Relaxed point defects in Mg3ZnTe4 (P-43m)

Each is one defect in a periodic cell, named by the atoms that it adds and removes. Nearby atoms may have rearranged, and its site needn't be the most stable one. Unless it was free, the lattice is the bulk crystal's, which may come from another functional.

One Te vacancy (Mg24Te31Zn8), relaxed in r2SCAN+rVV10:
63
Lattice="12.7042 0 0 0 12.7042 0 12.7042 12.7042 12.7042" pbc="T T T"
Zn 6.279 0.014 0.014
Zn 6.324 6.331 0.033
Zn 12.712 6.285 0.014
Mg 9.532 3.197 0.076
Mg 3.191 9.539 0.076
Mg 2.921 2.927 0.49
Te 7.863 1.549 1.549
Te 14.247 7.869 1.549
Te 11.304 4.691 1.609
Te 4.782 4.789 1.561
Te 7.867 7.873 1.591
Te 11.125 11.132 1.568
Te 4.684 11.31 1.609
Mg 13.188 2.927 2.927
Mg 15.625 13.194 2.927
Mg 6.36 3.217 3.217
Mg 9.606 6.312 3.167
Mg 15.915 6.367 3.217
Mg 12.773 9.539 3.197
Mg 6.305 9.613 3.167
Mg 9.532 12.78 3.197
Te 14.307 11.31 4.691
Te 11.304 14.314 4.691
Te 7.931 4.841 4.841
Te 14.259 4.789 4.789
Te 11.197 7.908 4.813
Te 17.538 7.937 4.841
Te 7.901 11.204 4.813
Te 17.487 14.265 4.789
Zn 12.731 6.331 6.331
Mg 9.534 9.54 6.342
Mg 15.865 9.613 6.311
Zn 12.712 12.718 6.285
Zn 19.029 12.738 6.331
Mg 9.606 15.872 6.311
Zn 19.074 6.376 6.376
Mg 15.915 15.922 6.367
Te 14.288 7.873 7.873
Te 20.613 7.915 7.915
Te 11.183 11.19 7.872
Te 17.511 11.204 7.908
Te 14.247 14.254 7.869
Te 20.571 14.295 7.873
Te 11.197 17.517 7.908
Te 17.538 17.545 7.937
Mg 12.696 9.478 9.478
Mg 19.04 9.54 9.54
Mg 22.176 12.703 9.478
Mg 15.895 12.78 9.538
Mg 12.773 15.901 9.538
Mg 22.238 19.047 9.54
Mg 19.009 15.872 9.613
Mg 15.865 19.016 9.613
Te 14.266 11.132 11.131
Te 23.829 14.272 11.131
Te 20.57 11.19 11.19
Te 20.605 17.517 11.204
Te 17.511 20.612 11.204
Te 23.887 20.577 11.19
Te 17.389 14.314 11.31
Te 14.307 17.395 11.31
Zn 25.037 12.339 12.339
Mg 22.176 22.182 12.703
